Relaxed structures from a DFT study of interstitial H near the interface of orthorhombic HfO2(100) on amorphous SiO2

They can include metastable forms and reference structures, such as a clean host or a free molecule. Learned potentials proposed many of the starting structures, and made any amorphous part.

A periodic cell (HHf50O174Si37, charge -1), relaxed in r2SCAN:
262
Lattice="11.2608 0 0 0.0512 11.2991 0 0 0 25.829" pbc="T T T"
O 9.664 8.007 -0.001
O 11.081 10.258 0.028
O 6.572 1.229 0.099
O 2.877 6.039 0.144
O 4.929 7.654 0.214
O 9.19 1.898 0.311
O 4.942 4.286 0.337
O 0.361 6.79 0.322
O 7.226 8.873 0.326
O 2.363 10.949 0.351
Hf 9.074 4.146 0.928
Hf 2.333 1.856 0.968
Hf 1.117 5.003 1.02
Hf 3.575 9.41 1.084
Hf 11.276 8.603 1.178
Hf 6.636 10.781 1.173
Hf 5.835 2.914 1.335
Hf 4.611 5.937 1.328
H 4.548 0.064 1.377
Hf 10.334 0.611 1.438
Hf 8.216 7.412 1.413
O 10.829 3.676 1.828
O 8.628 10.732 1.762
O 6.575 6.229 1.865
O 1.877 8.441 1.868
O 4.066 2.09 1.988
O 0.907 1.063 2.442
O 7.636 3.355 2.397
O 1.881 3.395 2.486
O 9.939 7.913 2.546
O 5.509 9.847 2.509
O 3.086 5.505 2.565
O 8.887 5.598 2.563
O 6.395 1.063 2.679
O 4.152 7.817 2.659
O 10.936 10.204 2.659
O 0.688 6.123 2.932
O 5.289 4.182 3.001
O 2.979 10.595 2.96
O 9.717 1.62 3.121
O 7.572 8.42 3.154
Hf 4.532 0.443 3.399
Hf 0.194 2.833 3.614
Hf 7.064 5.143 3.615
Hf 2.408 7.28 3.583
Hf 9.184 9.649 3.695
Hf 3.408 3.967 3.92
Hf 7.859 1.813 3.999
Hf 10.254 6.312 4.012
Hf 5.659 8.507 4.02
Hf 1.208 10.823 3.966
O 3.468 1.865 4.467
O 10.291 4.241 4.523
O 5.798 6.463 4.518
O 1.22 8.729 4.473
O 8.024 11.05 4.517
O 0.477 1.269 5.009
O 7.259 3.584 5.029
O 5.009 10.351 5.011
O 2.746 5.761 5.053
O 9.533 8.084 5.07
O 1.669 3.5 5.216
O 8.436 5.823 5.205
O 10.658 10.338 5.234
O 6.195 1.326 5.333
O 3.91 8.03 5.254
O 9.11 2.026 5.741
O 4.61 4.193 5.699
O 0.18 6.505 5.724
O 6.894 8.797 5.739
O 2.389 10.992 5.715
Hf 2.302 1.759 6.239
Hf 4.537 6.275 6.238
Hf 0.068 8.599 6.241
Hf 9.053 4.072 6.266
Hf 6.792 10.874 6.26
Hf 10.302 0.63 6.58
Hf 5.819 2.87 6.639
Hf 1.357 5.086 6.611
Hf 8.079 7.397 6.587
Hf 3.637 9.635 6.581
O 6.382 6.184 7.107
O 1.903 8.502 7.118
O 4.104 1.713 7.186
O 10.884 3.941 7.15
O 8.618 10.781 7.156
O 0.811 1.124 7.573
O 9.86 7.924 7.632
O 7.597 3.42 7.7
O 3.126 5.623 7.66
O 5.385 10.195 7.653
O 8.741 5.657 7.817
O 4.255 7.932 7.843
O 10.984 10.165 7.789
O 1.977 3.36 7.915
O 6.486 1.145 7.964
O 0.757 6.213 8.336
O 9.723 1.727 8.42
O 5.223 3.937 8.423
O 7.495 8.503 8.356
O 3.055 10.77 8.36
Hf 2.484 7.389 8.836
Hf 9.178 9.699 8.847
Hf 4.71 0.628 8.936
Hf 0.174 2.866 8.911
Hf 6.911 5.194 8.882
Hf 1.204 10.785 9.109
Hf 10.167 6.396 9.154
Hf 7.886 1.914 9.321
Hf 3.398 4.016 9.321
Hf 5.662 8.664 9.27
O 1.202 8.723 9.634
O 5.663 6.564 9.678
O 10.262 4.32 9.806
O 8.221 11.205 9.946
O 3.504 1.942 9.972
O 0.618 1.214 10.085
O 2.713 5.806 10.232
O 9.555 8.137 10.216
O 5.112 10.422 10.248
O 10.656 10.34 10.323
O 7.257 3.696 10.389
O 8.368 5.95 10.371
O 3.856 8.159 10.52
O 6.143 1.443 10.608
O 1.58 3.525 10.604
O 4.615 4.273 11.049
O 11.255 6.539 10.999
O 6.95 8.909 10.964
O 9.095 2.194 11.14
O 2.24 10.805 11.097
Hf 4.44 6.37 11.416
Hf 0.124 8.637 11.402
Hf 2.156 1.544 11.481
Hf 9.001 4.257 11.459
Hf 9.939 0.406 11.643
Hf 6.701 10.917 11.643
Hf 1.225 5.253 11.821
Hf 8.203 7.53 11.813
Hf 5.884 3.032 12.082
O 6.359 6.317 12.14
O 1.809 8.209 12.284
Hf 3.34 9.468 12.257
O 10.807 3.98 12.485
O 0.272 1.472 12.594
O 8.435 11.028 12.567
O 2.999 5.786 12.807
O 3.46 0.998 12.929
O 9.87 8.151 12.858
O 10.97 10.287 12.898
O 8.762 5.778 12.956
O 6.076 1.252 13.114
O 4.603 7.702 13.149
O 5.162 10.339 13.056
O 1.893 3.266 13.235
O 7.456 3.77 13.201
Si 0.277 2.868 13.382
O 7.279 8.223 13.537
O 4.54 3.406 13.582
Si 6.085 7.185 13.552
Si 4.772 0.496 13.751
O 0.789 5.834 13.755
Si 10.318 9.256 13.981
Si 7.806 5.12 14.113
O 2.725 9.846 14.146
Si 2.27 6.107 14.294
Si 3.155 3.494 14.36
O 6.471 5.966 14.602
O 11.001 2.701 14.85
O 0.32 8.708 14.814
Si 1.897 8.911 15.149
O 9.188 9.598 15.091
O 2.877 4.869 15.155
O 2.544 7.42 15.171
O 4.732 0.65 15.385
O 8.704 4.951 15.446
O 2.833 2.334 15.454
O 0.397 0.301 15.93
Si 11.052 1.772 16.168
Si 4.069 1.803 16.347
O 9.49 7.34 16.415
O 5.032 3.116 16.525
O 9.505 1.559 16.591
Si 9.198 8.934 16.581
Si 9.398 5.751 16.683
O 1.821 9.523 16.675
O 10.802 5.018 17.034
Si 0.583 10.469 17.111
O 0.581 2.636 17.285
O 7.479 3.043 17.304
O 7.771 9.144 17.375
O 10.434 9.666 17.363
Si 6.014 3.534 17.738
Si 8.692 2.155 17.848
O 3.636 1.377 17.861
Si 11.078 3.811 18.097
O 6.061 5.109 18.141
O 8.603 5.527 18.056
O 0.835 0.035 18.452
O 8.076 0.93 18.687
O 9.728 3.092 18.683
Si 7.085 8.886 18.849
O 5.547 2.683 19.032
Si 7.318 5.772 18.964
O 7.3 7.345 19.222
O 5.482 9.054 19.169
Si 4.218 1.814 19.334
O 0.705 4.323 19.319
O 1.332 6.889 19.675
O 7.847 9.876 19.872
Si 0.382 10.953 19.941
Si 8.459 0.04 19.975
O 0.645 9.38 20.014
O 4.637 0.486 20.129
O 10.087 11.228 20.099
O 3.288 2.641 20.396
O 7.48 5.054 20.393
Si 1.192 5.427 20.364
O 3.139 8.695 20.443
Si 1.594 8.225 20.561
Si 4.747 8.764 20.611
O 2.65 5.08 20.936
O 1.056 0.504 21.09
O 5.101 4.325 21.158
O 7.952 0.804 21.275
O 5.279 7.411 21.327
Si 3.592 3.887 21.433
O 0.196 5.529 21.639
Si 4.677 0.15 21.721
Si 6.598 4.586 21.662
O 5.14 9.898 21.708
O 1.052 7.959 22.065
O 7.265 3.228 22.195
O 3.261 0.345 22.415
Si 7.227 1.641 22.411
O 5.708 1.106 22.512
Si 1.701 0.678 22.552
O 6.501 5.704 22.826
Si 0.462 6.631 22.812
Si 5.505 6.984 22.884
O 3.444 3.674 23.041
O 1.466 2.164 23.15
O 4.096 6.73 23.608
O 1.137 10.929 23.632
O 10.364 6.773 23.66
O 6.275 8.136 23.746
O 8.055 1.386 23.777
O 1.641 6.237 23.819
Si 2.574 2.867 24.159
Si 2.836 6.994 24.645
O 3.354 1.752 25.009
O 2.655 8.524 25.131
Si 7.845 1.982 25.243
Si 5.908 8.631 25.224
Si 1.049 11.113 25.223
Si 10.161 6.455 25.258
O 7.448 3.513 25.54
O 1.9 3.583 25.518
O 10.654 4.81 25.514
O 5.213 10.067 25.487
O 0.502 1.281 25.744
O 8.61 5.926 25.796

A periodic cell (HHf50O174Si37, charge +1), relaxed in HSE06:
262
Lattice="11.2608 0 0 0.0512 11.2991 0 0 0 25.829" pbc="T T T"
O 9.664 7.97 0.016
O 6.71 1.089 0.139
O 2.887 6 0.146
O 11.178 10.226 0.061
O 4.939 7.665 0.232
O 9.287 1.904 0.284
O 0.374 6.781 0.326
O 7.242 8.855 0.265
O 2.496 10.955 0.323
O 4.897 4.164 0.407
Hf 9.105 4.116 0.963
Hf 1.124 4.999 1.018
Hf 2.342 1.821 1.067
Hf 3.554 9.285 1.09
Hf 11.253 8.571 1.21
Hf 4.626 5.877 1.296
Hf 6.808 10.693 1.258
Hf 10.405 0.611 1.443
Hf 5.895 2.813 1.357
Hf 8.201 7.379 1.397
O 4.217 1.61 1.743
O 8.755 10.722 1.747
O 10.899 3.686 1.852
O 6.564 6.194 1.873
O 1.863 8.446 1.898
O 0.94 1.087 2.448
O 7.678 3.326 2.424
O 5.308 10.047 2.382
O 2.02 3.361 2.465
O 3.167 5.547 2.621
O 8.865 5.59 2.573
O 4.152 7.862 2.644
O 9.886 7.904 2.562
O 6.451 1.023 2.715
O 10.987 10.197 2.681
O 0.712 6.115 2.921
O 5.288 4.027 3.013
O 7.483 8.647 2.977
O 3.01 10.708 2.987
O 9.768 1.626 3.111
Hf 4.596 0.507 3.599
Hf 0.24 2.842 3.646
Hf 7.043 5.101 3.645
Hf 2.425 7.294 3.622
Hf 9.238 9.656 3.724
Hf 7.915 1.81 4.027
Hf 3.43 4.059 4.023
Hf 10.259 6.286 4.026
Hf 5.644 8.553 3.961
Hf 1.264 10.817 3.992
O 3.502 1.97 4.449
O 10.303 4.23 4.522
O 5.808 6.501 4.474
O 1.255 8.747 4.498
O 8.072 11.061 4.523
O 0.517 1.273 5.01
O 7.273 3.561 5.05
O 5.051 10.318 5
O 2.749 5.801 5.097
O 9.533 8.075 5.051
O 1.675 3.532 5.214
O 8.442 5.808 5.197
O 3.929 8.05 5.234
O 6.164 1.295 5.304
O 10.682 10.332 5.254
O 9.138 2.027 5.744
O 4.66 4.251 5.714
O 0.188 6.514 5.709
O 6.926 8.793 5.669
O 2.473 11.045 5.699
Hf 2.298 1.789 6.27
Hf 9.063 4.072 6.295
Hf 4.557 6.323 6.273
Hf 0.073 8.595 6.27
Hf 6.826 10.852 6.272
Hf 10.317 0.625 6.61
Hf 8.081 7.399 6.595
Hf 3.64 9.636 6.608
Hf 5.832 2.866 6.66
Hf 1.357 5.11 6.657
O 6.399 6.203 7.103
O 1.915 8.526 7.127
O 4.113 1.734 7.176
O 10.897 3.962 7.16
O 8.64 10.785 7.159
O 0.832 1.13 7.573
O 9.864 7.925 7.627
O 5.394 10.2 7.631
O 7.608 3.423 7.702
O 3.142 5.642 7.67
O 8.743 5.663 7.815
O 4.265 7.94 7.834
O 10.995 10.171 7.804
O 6.497 1.152 7.942
O 1.984 3.375 7.908
O 0.767 6.24 8.332
O 7.5 8.528 8.319
O 9.741 1.737 8.408
O 5.237 3.938 8.412
O 3.07 10.777 8.355
Hf 4.725 0.633 8.939
Hf 0.185 2.867 8.93
Hf 6.92 5.19 8.898
Hf 2.501 7.396 8.865
Hf 9.192 9.695 8.867
Hf 1.224 10.773 9.14
Hf 10.171 6.388 9.173
Hf 7.902 1.909 9.336
Hf 3.414 4.012 9.341
Hf 5.682 8.663 9.281
O 1.209 8.724 9.642
O 5.677 6.57 9.671
O 10.275 4.324 9.809
O 8.242 11.211 9.939
O 3.519 1.946 9.97
O 0.634 1.214 10.083
O 2.723 5.808 10.234
O 9.562 8.131 10.213
O 5.146 10.428 10.224
O 10.668 10.335 10.336
O 7.275 3.694 10.385
O 8.38 5.944 10.373
O 3.872 8.162 10.506
O 6.16 1.444 10.592
O 1.6 3.524 10.597
O 6.976 8.915 10.939
O 4.636 4.286 11.034
O 11.264 6.535 10.997
O 9.111 2.193 11.129
O 2.256 10.806 11.097
Hf 4.443 6.377 11.42
Hf 0.124 8.628 11.419
Hf 2.165 1.541 11.491
Hf 9.007 4.253 11.474
Hf 6.706 10.918 11.646
Hf 9.948 0.402 11.658
Hf 1.232 5.249 11.836
Hf 8.204 7.529 11.823
Hf 5.889 3.033 12.088
O 6.36 6.336 12.136
O 1.816 8.201 12.275
Hf 3.335 9.462 12.296
O 10.818 3.974 12.486
O 0.286 1.473 12.586
O 8.435 11.04 12.561
O 3.01 5.785 12.809
O 3.464 0.989 12.931
O 9.87 8.152 12.861
O 10.962 10.279 12.906
O 8.759 5.78 12.957
O 5.166 10.347 13.048
O 6.077 1.252 13.097
O 4.603 7.714 13.137
O 1.898 3.265 13.233
O 7.455 3.785 13.191
Si 0.285 2.862 13.387
Si 6.084 7.2 13.549
O 7.272 8.239 13.521
O 4.535 3.399 13.56
Si 4.78 0.501 13.751
O 0.806 5.825 13.753
Si 10.315 9.25 13.995
Si 7.797 5.132 14.115
O 2.719 9.834 14.163
Si 2.282 6.1 14.3
Si 3.161 3.49 14.357
O 6.462 5.98 14.589
O 10.999 2.675 14.842
O 0.321 8.698 14.812
O 9.185 9.591 15.1
O 2.891 4.863 15.152
O 2.548 7.412 15.174
Si 1.892 8.898 15.165
O 4.75 0.66 15.377
O 2.843 2.328 15.443
O 8.678 4.967 15.453
O 0.38 0.289 15.954
Si 11.03 1.759 16.169
Si 4.08 1.808 16.336
O 9.483 7.342 16.413
O 5.024 3.131 16.513
O 9.479 1.562 16.57
Si 9.189 8.929 16.593
Si 9.382 5.758 16.688
O 1.809 9.508 16.685
O 10.778 5.01 17.025
Si 0.571 10.45 17.121
O 0.554 2.625 17.284
O 7.46 3.053 17.29
O 7.766 9.136 17.393
O 10.424 9.655 17.374
Si 6.005 3.563 17.72
O 3.649 1.378 17.849
Si 8.667 2.157 17.825
Si 11.046 3.803 18.083
O 6.06 5.134 18.126
O 8.597 5.557 18.07
O 0.884 11.288 18.477
O 8.058 0.93 18.665
O 9.698 3.089 18.666
Si 7.073 8.898 18.862
O 5.526 2.733 19.023
Si 7.306 5.791 18.966
O 5.466 9.08 19.171
Si 4.209 1.854 19.307
O 0.666 4.313 19.311
O 7.267 7.359 19.255
O 1.232 6.901 19.648
O 7.832 9.901 19.881
Si 0.341 10.936 19.95
Si 8.438 0.067 19.965
O 4.635 0.554 20.146
O 0.539 9.362 20.083
O 10.067 11.29 20.126
Si 1.147 5.436 20.325
O 3.259 2.684 20.35
O 7.456 5.054 20.391
O 3.075 8.7 20.372
Si 1.539 8.216 20.543
Si 4.679 8.78 20.575
O 2.636 5.139 20.853
O 1.075 0.455 21.096
O 7.913 0.86 21.246
O 5.073 4.357 21.188
O 5.192 7.439 21.326
Si 3.553 3.94 21.358
O 0.198 5.495 21.642
Si 4.673 0.181 21.712
Si 6.578 4.621 21.666
O 5.025 9.913 21.691
O 1.085 7.913 22.072
O 7.203 3.257 22.241
Si 7.222 1.667 22.413
O 3.287 0.463 22.477
Si 1.688 0.65 22.547
O 5.723 1.067 22.569
O 6.495 5.769 22.807
Si 0.466 6.598 22.803
Si 5.469 7.023 22.866
O 3.32 3.713 22.965
O 1.39 2.116 23.184
O 4.095 6.695 23.634
O 1.214 10.88 23.65
O 10.376 6.742 23.669
O 6.178 8.217 23.726
O 8.086 1.415 23.762
O 1.629 6.192 23.834
Si 2.486 2.919 24.079
H 3.902 1.093 24.429
Si 2.827 6.951 24.636
O 3.453 1.815 24.881
O 2.656 8.475 25.148
Si 5.873 8.686 25.221
Si 1.142 11.059 25.239
Si 7.914 1.93 25.256
Si 10.18 6.426 25.26
O 1.963 3.503 25.523
O 10.691 4.788 25.539
O 7.435 3.426 25.628
O 5.203 10.118 25.589
O 0.614 1.235 25.757
O 8.639 5.876 25.807

A periodic cell (HHf50O174Si37, net moment 1 μB), relaxed in HSE06:
262
Lattice="11.2608 0 0 0.0512 11.2991 0 0 0 25.829" pbc="T T T"
O 9.668 7.948 0.021
O 2.885 5.994 0.142
O 11.19 10.195 0.052
O 6.918 0.932 0.171
O 4.938 7.638 0.226
O 7.258 8.809 0.239
O 9.373 1.911 0.26
O 0.377 6.769 0.326
O 4.936 4.228 0.37
O 2.489 10.917 0.367
Hf 2.327 1.812 1.049
Hf 9.095 4.085 0.953
Hf 1.135 4.998 1.029
Hf 3.564 9.269 1.084
Hf 5.857 2.728 1.201
Hf 11.25 8.553 1.217
Hf 4.618 5.862 1.32
Hf 6.846 10.599 1.31
Hf 10.425 0.589 1.435
Hf 8.202 7.359 1.397
O 4.176 1.597 1.757
O 8.809 10.678 1.77
O 10.891 3.697 1.865
O 6.553 6.236 1.899
O 1.863 8.426 1.895
O 7.684 3.312 2.406
O 5.268 10.034 2.4
O 0.928 1.078 2.454
O 2.004 3.343 2.479
O 3.082 5.539 2.588
O 8.85 5.586 2.575
O 9.863 7.905 2.57
O 6.441 0.992 2.704
O 4.144 7.837 2.658
O 11.016 10.172 2.69
O 0.677 6.14 2.936
O 7.457 8.716 2.937
O 5.237 4.093 2.98
O 2.997 10.697 3.023
O 9.763 1.609 3.104
Hf 4.588 0.509 3.583
Hf 0.225 2.834 3.638
Hf 7.01 5.073 3.608
Hf 2.401 7.29 3.613
Hf 9.245 9.666 3.714
Hf 7.894 1.814 3.986
Hf 3.419 4.056 3.995
Hf 10.231 6.282 4.025
Hf 5.626 8.551 3.959
Hf 1.261 10.818 3.998
O 3.494 1.971 4.462
O 10.293 4.227 4.529
O 5.809 6.503 4.487
O 1.248 8.745 4.511
O 8.068 11.063 4.523
O 0.507 1.272 5.019
O 7.254 3.552 5.04
O 5.041 10.318 5.009
O 2.745 5.797 5.088
O 9.518 8.072 5.052
O 1.658 3.532 5.221
O 8.423 5.799 5.204
O 3.921 8.051 5.244
O 6.15 1.295 5.297
O 10.669 10.331 5.259
O 9.125 2.026 5.735
O 4.648 4.248 5.713
O 0.174 6.512 5.718
O 6.923 8.794 5.665
O 2.457 11.046 5.725
Hf 2.291 1.793 6.263
Hf 9.052 4.066 6.279
Hf 4.553 6.316 6.257
Hf 0.065 8.591 6.264
Hf 6.819 10.854 6.255
Hf 10.305 0.63 6.599
Hf 5.823 2.865 6.645
Hf 1.348 5.108 6.644
Hf 8.071 7.393 6.583
Hf 3.636 9.637 6.604
O 6.387 6.208 7.112
O 1.905 8.526 7.133
O 4.104 1.737 7.183
O 10.884 3.964 7.165
O 8.629 10.789 7.163
O 0.818 1.135 7.577
O 9.852 7.926 7.628
O 5.39 10.203 7.633
O 7.595 3.425 7.698
O 3.131 5.643 7.667
O 8.734 5.662 7.818
O 4.256 7.943 7.841
O 10.986 10.172 7.803
O 6.49 1.155 7.941
O 1.975 3.377 7.912
O 0.758 6.24 8.335
O 7.492 8.528 8.322
O 9.729 1.741 8.41
O 5.23 3.942 8.412
O 3.065 10.777 8.365
Hf 4.717 0.635 8.931
Hf 0.176 2.868 8.922
Hf 6.912 5.193 8.89
Hf 2.491 7.396 8.856
Hf 9.183 9.697 8.858
Hf 1.214 10.778 9.13
Hf 10.162 6.39 9.165
Hf 7.891 1.913 9.326
Hf 3.408 4.016 9.329
Hf 5.674 8.667 9.274
O 1.205 8.729 9.645
O 5.672 6.574 9.676
O 10.27 4.327 9.813
O 8.236 11.214 9.942
O 3.514 1.949 9.97
O 0.626 1.215 10.085
O 2.719 5.81 10.233
O 9.556 8.133 10.213
O 5.14 10.43 10.226
O 10.66 10.337 10.333
O 7.268 3.697 10.385
O 8.374 5.947 10.374
O 3.865 8.165 10.513
O 6.154 1.448 10.592
O 1.593 3.527 10.597
O 6.969 8.918 10.944
O 4.629 4.288 11.034
O 11.258 6.539 10.996
O 9.102 2.197 11.13
O 2.251 10.811 11.098
Hf 4.44 6.379 11.416
Hf 0.118 8.632 11.414
Hf 2.16 1.545 11.485
Hf 9.003 4.256 11.47
Hf 6.703 10.923 11.64
Hf 9.94 0.407 11.651
Hf 1.227 5.252 11.827
Hf 8.199 7.531 11.818
Hf 5.886 3.038 12.079
O 6.357 6.334 12.138
O 1.807 8.21 12.279
Hf 3.331 9.466 12.284
O 10.812 3.977 12.488
O 0.279 1.477 12.586
O 8.431 11.044 12.562
O 3.002 5.789 12.804
O 3.458 0.999 12.932
O 9.864 8.157 12.861
O 10.955 10.286 12.905
O 8.757 5.783 12.957
O 5.159 10.353 13.046
O 6.073 1.258 13.094
O 4.601 7.713 13.14
O 1.896 3.268 13.23
O 7.451 3.787 13.194
Si 0.284 2.866 13.384
Si 6.081 7.2 13.548
O 7.269 8.238 13.524
O 4.534 3.406 13.559
Si 4.775 0.508 13.746
O 0.799 5.828 13.75
Si 10.311 9.255 13.991
Si 7.795 5.135 14.113
O 2.72 9.839 14.159
Si 2.275 6.104 14.292
Si 3.159 3.495 14.354
O 6.46 5.981 14.591
O 11.013 2.681 14.846
O 0.318 8.705 14.81
O 2.886 4.869 15.147
O 9.184 9.593 15.102
O 2.541 7.415 15.169
Si 1.89 8.903 15.158
O 4.753 0.671 15.374
O 2.845 2.336 15.445
O 8.679 4.975 15.452
O 0.384 0.294 15.964
Si 11.035 1.764 16.17
Si 4.087 1.82 16.335
O 9.491 7.344 16.416
O 5.026 3.149 16.503
O 9.479 1.575 16.557
Si 9.194 8.931 16.594
Si 9.383 5.761 16.69
O 1.811 9.509 16.68
O 10.777 5.007 17.025
Si 0.58 10.453 17.13
O 0.553 2.626 17.292
O 7.461 3.073 17.27
O 7.769 9.134 17.392
O 10.43 9.657 17.373
Si 6.007 3.586 17.707
O 3.669 1.389 17.849
Si 8.659 2.165 17.809
Si 11.042 3.803 18.088
O 6.067 5.158 18.111
O 8.603 5.562 18.074
O 0.904 11.283 18.487
O 8.037 0.934 18.629
O 9.69 3.088 18.661
Si 7.064 8.898 18.859
O 5.535 2.765 19.013
Si 7.31 5.798 18.971
O 5.452 9.052 19.151
Si 4.24 1.856 19.311
O 0.659 4.314 19.316
O 7.289 7.366 19.266
O 1.253 6.891 19.66
Si 8.421 0.08 19.938
O 7.794 9.922 19.874
Si 0.334 10.932 19.956
O 4.711 0.559 20.122
O 0.542 9.356 20.078
O 10.049 11.263 20.057
Si 1.154 5.426 20.34
O 3.28 2.666 20.359
O 7.446 5.048 20.387
O 3.074 8.702 20.383
Si 1.539 8.213 20.553
Si 4.681 8.774 20.572
O 2.635 5.106 20.868
O 1.004 0.459 21.13
O 7.94 0.904 21.21
O 5.077 4.342 21.208
O 5.19 7.429 21.316
Si 3.559 3.914 21.387
O 0.193 5.494 21.644
Si 4.7 0.182 21.697
Si 6.583 4.614 21.677
O 5.055 9.911 21.668
O 1.068 7.913 22.075
O 7.226 3.262 22.252
O 3.279 0.449 22.363
Si 7.248 1.667 22.412
O 5.755 1.06 22.547
Si 1.705 0.64 22.553
O 6.505 5.776 22.802
Si 0.459 6.594 22.812
Si 5.465 7.019 22.861
O 3.328 3.697 22.991
O 1.409 2.097 23.205
O 4.089 6.682 23.616
O 8.146 1.383 23.728
O 10.369 6.73 23.674
O 6.16 8.22 23.716
O 1.262 10.848 23.651
O 1.63 6.191 23.828
Si 2.501 2.895 24.116
Si 2.833 6.94 24.636
O 3.428 1.766 24.899
H 4.444 1.92 25.072
O 2.664 8.466 25.137
Si 7.992 1.864 25.239
Si 5.87 8.664 25.223
Si 1.171 11.021 25.24
Si 10.177 6.405 25.266
O 1.923 3.521 25.53
O 10.684 4.78 25.54
O 7.478 3.356 25.575
O 5.214 10.086 25.632
O 0.627 1.197 25.744
O 8.625 5.86 25.81
